Relaxed surfaces of ScAl2Ta (I4/mmm)

Miller indices refer to the conventional cell with roughly a = 4.1 Å, c = 8.4 Å. A slab's termination, or an adsorbate's site, needn't be the most stable one. Unless it was free, the lattice is the bulk crystal's, which may come from another functional.

A (112) slab (14 Al, 7 Sc and 7 Ta atoms), relaxed in r2SCAN:
28
Lattice="5.0391 0 0 0 5.8406 0 0 0 29.1794" pbc="T T F"
Sc 1.714 2.92 7.334
Al 4.201 1.363 7.457
Al 4.201 4.478 7.457
Ta 1.716 0 7.556
Al 2.518 1.468 9.797
Ta 0.005 2.92 9.779
Al 2.518 4.373 9.797
Sc 0.007 0 9.9
Ta 3.332 0 12.226
Al 0.819 1.478 12.221
Sc 3.337 2.92 12.177
Al 0.819 4.362 12.221
Sc 1.654 0 14.59
Al 4.174 1.471 14.59
Ta 1.654 2.92 14.59
Al 4.174 4.369 14.59
Ta 5.016 0 16.953
Al 2.49 1.478 16.958
Sc 5.01 2.92 17.002
Al 2.49 4.362 16.958
Sc 3.301 0 19.28
Al 0.79 1.468 19.383
Ta 3.303 2.92 19.4
Al 0.79 4.373 19.383
Ta 1.592 0 21.623
Al 4.146 1.363 21.722
Al 4.146 4.478 21.722
Sc 1.595 2.92 21.845

A (100) slab (14 Al, 7 Sc and 7 Ta atoms), relaxed in r2SCAN:
28
Lattice="4.1299 0 0 0 8.2132 0 0 0 27.2897" pbc="T T F"
Sc 0 0 7.329
Al 2.065 2.171 7.525
Ta 0 4.107 7.53
Al 2.065 6.042 7.525
Ta 2.065 0 9.441
Al 0 2.055 9.457
Al 0 6.158 9.457
Sc 2.065 4.107 9.611
Sc 0 0 11.551
Al 2.065 2.035 11.583
Ta 0 4.107 11.61
Al 2.065 6.178 11.583
Ta 2.065 0 13.645
Al 0 2.038 13.645
Sc 2.065 4.107 13.645
Al 0 6.175 13.645
Sc 0 0 15.739
Al 2.065 2.035 15.707
Ta 0 4.107 15.68
Al 2.065 6.178 15.707
Sc 2.065 4.107 17.679
Ta 2.065 0 17.849
Al 0 2.055 17.833
Al 0 6.158 17.833
Al 2.065 2.171 19.765
Ta 0 4.107 19.759
Al 2.065 6.042 19.765
Sc 0 0 19.961

A (101) slab (16 Al, 8 Sc and 8 Ta atoms), relaxed in r2SCAN:
32
Lattice="4.1299 0 0 0 9.1931 0 0 0 29.6588" pbc="T T F"
Sc 0 0.043 7.502
Al 2.065 1.867 8.479
Al 0 6.402 8.473
Ta 0 3.679 9.236
Ta 2.065 8.317 9.32
Al 2.065 5.491 10.111
Al 0 0.943 10.217
Sc 2.065 2.772 11.17
Sc 0 7.378 11.157
Al 0 4.598 11.997
Al 2.065 9.185 12.09
Ta 0 1.812 13.004
Ta 2.065 6.409 12.973
Al 2.065 3.649 13.904
Al 0 8.248 13.926
Sc 0 5.462 14.798
Sc 2.065 0.906 14.861
Al 2.065 7.313 15.733
Al 0 2.72 15.755
Ta 2.065 4.556 16.654
Ta 0 9.153 16.686
Al 0 6.377 17.568
Al 2.065 1.77 17.662
Sc 0 3.596 18.489
Sc 2.065 8.183 18.502
Al 2.065 5.426 19.442
Al 0 0.877 19.548
Ta 0 7.244 20.339
Ta 2.065 2.689 20.423
Al 0 4.501 21.18
Al 2.065 9.16 21.186
Sc 2.065 6.326 22.157

A (213) slab (28 Al, 14 Sc and 14 Ta atoms), relaxed in r2SCAN:
56
Lattice="9.2348 0 0 -1.847 9.9075 0 0 0 25.6178" pbc="T T F"
Sc 7.308 9.885 7.526
Al 0.925 2.751 7.957
Al -0.003 7.754 7.989
Ta 2.641 0.502 8.311
Ta 1.666 5.451 8.371
Al 3.532 3.267 8.574
Al 2.613 8.178 8.556
Sc 5.56 1.015 8.828
Sc 4.623 5.983 8.804
Al 6.536 3.816 9.362
Al 5.579 8.707 9.449
Ta 7.402 6.497 9.736
Ta 8.299 1.506 9.802
Al -0.074 4.264 10.082
Al -0.947 9.228 10.181
Sc 1.823 2.043 10.606
Sc 0.895 6.974 10.624
Al 2.793 4.791 10.826
Al 1.863 9.742 10.841
Ta 4.651 2.554 11.196
Ta 3.714 7.52 11.213
Al 6.454 0.352 11.62
Al 5.55 5.315 11.581
Sc 7.38 3.096 12.074
Sc 6.448 8.057 12.128
Al -0.054 0.872 12.434
Al -1.001 5.82 12.407
Ta 0.914 3.626 12.79
Ta 0.01 8.558 12.828
Al 2.825 1.405 13.184
Al 1.925 6.365 13.211
Sc 3.71 4.127 13.49
Sc 2.779 9.088 13.544
Al 5.552 1.924 13.997
Al 4.608 6.869 14.037
Ta 6.444 4.664 14.405
Ta 5.508 9.631 14.422
Al 8.296 2.442 14.777
Al 7.365 7.393 14.792
Sc 0.947 0.234 15.011
Sc 0.029 5.21 14.993
Al 1.87 2.957 15.437
Al 0.997 7.92 15.536
Ta 3.706 0.77 15.816
Ta 2.757 5.687 15.882
Al 4.58 3.477 16.169
Al 3.622 8.368 16.256
Sc 6.445 1.262 16.789
Sc 5.535 6.201 16.814
Al 6.626 8.917 17.044
Al 7.545 4.007 17.061
Ta -0.743 6.733 17.247
Ta 0.13 1.775 17.307
Al 0.927 4.43 17.628
Al -0.002 9.433 17.661
Sc 2.85 2.3 18.092
